Relaxed crystal structures

Li4SiO4 (I-42m), relaxed in r2SCAN:
{"group": "I-42m", "cell": {"a": 4.638, "c": 7.684}, "sites": [["Li", "4d", 0, 0.5, 0.25], ["Li", "4e", 0, 0, 0.3336], ["Si", "2a", 0, 0, 0], ["O", "8i", 0.2, 0.2, 0.1288]]}

Li3CuSiO4 (Fmm2), relaxed in r2SCAN:
{"group": "Fmm2", "cell": {"a": 6.373, "b": 6.43, "c": 8.273}, "sites": [["Li", "4a", 0, 0, 0], ["Li", "8b", 0.25, 0.25, 0.062], ["Cu", "4a", 0, 0, 0.715], ["Si", "4a", 0, 0, 0.318], ["O", "8c", 0, 0.2084, 0.4309], ["O", "8d", 0.1989, 0, 0.1874]]}

Li3SiBO5 (P1), relaxed in r2SCAN:
{"group": "P1", "cell": {"a": 4.708, "b": 5.358, "c": 4.201, "alpha": 67.03, "beta": 63.51, "gamma": 84.84}, "sites": [["Si", "1a", 0, 0.96, 0], ["B", "1a", 0.6009, 0.7598, 0.7951], ["Li", "1a", 0.2107, 0.5727, 0.5998], ["Li", "1a", 0.7906, 0.3693, 0.4289], ["Li", "1a", 0.4114, 0.1889, 0.1953], ["O", "1a", 0.8559, 0.7208, 0.9388], ["O", "1a", 0.319, 0.862, 0.0683], ["O", "1a", 0.5185, 0.5252, 0.782], ["O", "1a", 0.7326, 0.0013, 0.3926], ["O", "1a", 0.0906, 0.2378, 0.6315]]}

Li3AlSiO5 (Cm), relaxed in r2SCAN:
{"group": "Cm", "cell": {"a": 9.608, "b": 2.733, "c": 6.887, "beta": 122.94}, "sites": [["Si", "2a", 0, 0, 0], ["Al", "2a", 0.6179, 0, 0.4357], ["Li", "2a", 0.2056, 0, 0.8196], ["Li", "2a", 0.8074, 0, 0.2247], ["Li", "2a", 0.4172, 0, 0.6044], ["O", "2a", 0.5907, 0, 0.9357], ["O", "2a", 0.4261, 0, 0.1023], ["O", "2a", 0.1837, 0, 0.303], ["O", "2a", 0.8196, 0, 0.7275], ["O", "2a", 0.0232, 0, 0.5039]]}
